Relaxed structures: F-43m BeTe(110) on P213 ZrOS(110)

2 cells of BeTe(110) on 1 of ZrOS(110), with [001] along [001]; the film is strained by +1.1% and +1.1% in the plane and −0.4% along its normal. The learned potential PET-MAD placed the film on the substrate, for up to three pairs of terminations. DFT then relaxed up to 6 Å on each side of the interface, with the rest of the substrate held and the rest of the film rigid, and the same atoms of each slab alone.

The interface (20 Be, 20 O, 20 S, 20 Te and 20 Zr atoms), relaxed in r2SCAN+rVV10:
100
Lattice="5.708 0 0 0 8.0724 0 0 0 53.76" pbc="T T F"
S 5.125 6.307 7.342
S 0.274 2.587 7.835
O 2.346 5.165 8.113
Zr 4.727 0.52 8.361
O 3.213 1.991 8.654
Zr 3.85 4.045 8.673
Zr 1.07 5.971 9.385
O 0.639 8.054 9.383
Zr 1.822 1.511 10.088
O 5.167 4.804 10.05
S 3.314 7.425 10.139
S 2.386 4.021 10.782
S 5.21 2.026 11.39
O 2.308 1.268 12.104
Zr 4.704 4.633 12.097
S 0.479 6.715 12.099
Zr 3.876 0 12.672
O 3.394 6.054 12.864
O 0.54 4.036 13.354
Zr 1.022 2.018 13.546
O 5.168 0.764 14.118
S 3.327 3.367 14.118
Zr 1.832 5.482 14.118
S 2.381 0 14.787
S 5.235 6.054 15.468
Zr 4.686 0.572 16.136
S 0.473 2.687 16.136
O 2.314 5.291 16.136
Zr 3.876 4.036 16.709
O 3.394 2.018 16.9
O 0.54 0 17.391
Zr 1.022 6.054 17.582
Zr 1.832 1.446 18.154
O 5.168 4.8 18.154
S 3.327 7.404 18.154
S 2.381 4.036 18.823
S 5.235 2.018 19.504
O 2.314 1.254 20.173
Zr 4.686 4.609 20.173
S 0.473 6.723 20.173
Zr 3.876 0 20.745
O 3.394 6.054 20.936
O 0.54 4.036 21.427
Zr 1.017 2.013 21.601
O 5.157 0.763 22.188
S 3.316 3.369 22.171
Zr 1.826 5.494 22.204
S 2.374 0.001 22.875
S 5.233 6.072 23.548
Zr 4.683 0.54 24.208
S 0.514 2.645 24.152
O 2.308 5.338 24.227
Zr 3.86 4.041 24.714
O 3.46 2.012 24.961
O 0.46 8.066 25.541
Zr 1.011 6.027 25.733
Zr 1.777 1.51 26.092
O 5.236 4.641 26.086
S 3.209 7.55 26.491
S 2.522 4.008 26.911
Be 4.631 4.288 27.511
Te 5.58 2.046 28.303
Be 4.151 8.051 28.394
Te 5.697 6.21 28.582
Te 2.718 0.094 30.396
Te 2.752 4.098 30.403
Be 1.319 2.155 30.458
Be 1.387 6.081 30.56
Be 4.156 0.088 32.41
Te 5.554 2.097 32.4
Be 4.109 4.102 32.399
Te 5.545 6.13 32.435
Te 2.7 0.079 34.393
Be 1.282 2.095 34.394
Te 2.7 4.115 34.393
Be 1.282 6.131 34.394
Be 4.136 0.077 36.383
Te 5.554 2.097 36.382
Be 4.136 4.113 36.383
Te 5.554 6.133 36.382
Te 2.7 0.079 38.371
Be 1.282 2.095 38.372
Te 2.7 4.115 38.371
Be 1.282 6.131 38.372
Be 4.136 0.077 40.361
Te 5.554 2.097 40.359
Be 4.136 4.113 40.361
Te 5.554 6.133 40.359
Te 2.709 0.08 42.343
Be 1.294 2.098 42.323
Te 2.709 4.116 42.343
Be 1.294 6.134 42.323
Te 5.548 2.099 44.307
Te 5.548 6.135 44.307
Be 4.127 0.081 44.375
Be 4.127 4.117 44.375
Be 1.692 2.096 45.81
Be 1.692 6.133 45.81
Te 2.798 0.078 46.43
Te 2.798 4.114 46.43

The strained slab of F-43m BeTe(110) alone (20 Be and 20 Te atoms), relaxed in r2SCAN+rVV10:
40
Lattice="5.708 0 0 0 8.0724 0 0 0 32" pbc="T T F"
Te 5.591 2.095 6.946
Te 5.591 6.131 6.945
Be 4.485 0.076 7.572
Be 4.485 4.112 7.572
Be 1.212 2.097 9
Be 1.212 6.133 8.999
Te 2.632 0.077 9.068
Te 2.632 4.114 9.068
Te 5.502 2.094 11.033
Te 5.501 6.13 11.033
Be 4.081 0.076 11.052
Be 4.082 4.112 11.053
Te 2.637 0.072 13.018
Be 1.219 2.089 13.019
Te 2.637 4.109 13.018
Be 1.219 6.125 13.019
Be 4.073 0.07 15.008
Te 5.491 2.091 15.007
Be 4.073 4.107 15.008
Te 5.491 6.127 15.007
Te 2.637 0.072 16.996
Be 1.219 2.089 16.997
Te 2.637 4.109 16.996
Be 1.219 6.125 16.997
Be 4.073 0.07 18.985
Te 5.491 2.091 18.984
Be 4.073 4.107 18.985
Te 5.491 6.127 18.984
Be 1.231 2.091 20.948
Be 1.231 6.127 20.948
Te 2.646 0.073 20.968
Te 2.646 4.109 20.968
Te 5.484 2.092 22.933
Te 5.484 6.129 22.933
Be 4.064 0.075 23
Be 4.064 4.111 23
Be 1.628 2.09 24.435
Be 1.628 6.126 24.435
Te 2.735 0.071 25.055
Te 2.735 4.108 25.055
